Relaxed crystal structures

NaTa2N3 (P63/mmc), relaxed in r2SCAN:
{"group": "P6_3/mmc", "cell": {"a": 3.021, "c": 17.279}, "sites": [["Na", "2a", 0, 0, 0], ["Ta", "4f", "2/3", "1/3", 0.165], ["N", "4f", "1/3", "2/3", 0.0996], ["N", "2c", "1/3", "2/3", 0.25]]}

NaTa2N3 (R3m), relaxed in r2SCAN:
{"group": "R3m", "cell": {"a": 3.076, "c": 25.296}, "sites": [["N", "3a", 0, 0, 0], ["Ta", "3a", 0, 0, 0.3794], ["N", "3a", 0, 0, 0.1012], ["Ta", "3a", 0, 0, 0.8164], ["N", "3a", 0, 0, 0.5264], ["Na", "3a", 0, 0, 0.2627]]}

Sc2HfN3 (I4/mmm), relaxed in r2SCAN:
{"group": "I4/mmm", "cell": {"a": 3.185, "c": 13.487}, "sites": [["Hf", "2a", 0, 0, 0], ["Sc", "4e", 0, 0, 0.3308], ["N", "2b", 0, 0, 0.5], ["N", "4e", 0, 0, 0.1648]]}

Sc2VN3 (I4/mmm), relaxed in r2SCAN:
{"group": "I4/mmm", "cell": {"a": 3.096, "c": 13.205}, "sites": [["V", "2a", 0, 0, 0], ["Sc", "4e", 0, 0, 0.3365], ["N", "2b", 0, 0, 0.5], ["N", "4e", 0, 0, 0.1624]]}

ScTi2N3 (P4/nmm), relaxed in r2SCAN:
{"group": "P4/nmm", "origin": 2, "cell": {"a": 3.056, "c": 12.936}, "sites": [["Sc", "2c", 0.25, 0.25, 0.0878], ["Ti", "2c", 0.25, 0.25, 0.7428], ["Ti", "2c", 0.25, 0.25, 0.4197], ["N", "2c", 0.25, 0.25, 0.9097], ["N", "2c", 0.25, 0.25, 0.2575], ["N", "2c", 0.25, 0.25, 0.5819]]}

Sc2TiN3 (P4/nmm), relaxed in LAK:
{"group": "P4/nmm", "origin": 2, "cell": {"a": 3.14, "c": 13.305}, "sites": [["Sc", "2c", 0.25, 0.25, 0.0854], ["Sc", "2c", 0.25, 0.25, 0.7432], ["Ti", "2c", 0.25, 0.25, 0.4211], ["N", "2c", 0.25, 0.25, 0.9142], ["N", "2c", 0.25, 0.25, 0.2594], ["N", "2c", 0.25, 0.25, 0.5772]]}

Sc2HfN3 (P4/nmm), relaxed in LAK:
{"group": "P4/nmm", "origin": 2, "cell": {"a": 3.207, "c": 13.604}, "sites": [["Sc", "2c", 0.25, 0.25, 0.0819], ["Sc", "2c", 0.25, 0.25, 0.7545], ["Hf", "2c", 0.25, 0.25, 0.413], ["N", "2c", 0.25, 0.25, 0.9166], ["N", "2c", 0.25, 0.25, 0.251], ["N", "2c", 0.25, 0.25, 0.5844]]}

Sc2HfN3 (I4/mmm), relaxed in LAK:
{"group": "I4/mmm", "cell": {"a": 3.208, "c": 40.725}, "sites": [["Hf", "2a", 0, 0, 0], ["Hf", "4e", 0, 0, 0.1114], ["Sc", "4e", 0, 0, 0.4446], ["Sc", "4e", 0, 0, 0.332], ["Sc", "4e", 0, 0, 0.2227], ["N", "2b", 0, 0, 0.5], ["N", "4e", 0, 0, 0.0557], ["N", "4e", 0, 0, 0.3886], ["N", "4e", 0, 0, 0.1659], ["N", "4e", 0, 0, 0.2779]]}

Sc2NbN3 (I4/mmm), relaxed in LAK:
{"group": "I4/mmm", "cell": {"a": 3.167, "c": 13.484}, "sites": [["Nb", "2a", 0, 0, 0], ["Sc", "4e", 0, 0, 0.3336], ["N", "2b", 0, 0, 0.5], ["N", "4e", 0, 0, 0.165]]}

Sc2TiN3 (P4/nmm), relaxed in r2SCAN:
{"group": "P4/nmm", "origin": 2, "cell": {"a": 3.118, "c": 13.21}, "sites": [["Sc", "2c", 0.25, 0.25, 0.0855], ["Sc", "2c", 0.25, 0.25, 0.7432], ["Ti", "2c", 0.25, 0.25, 0.421], ["N", "2c", 0.25, 0.25, 0.9141], ["N", "2c", 0.25, 0.25, 0.2593], ["N", "2c", 0.25, 0.25, 0.577]]}
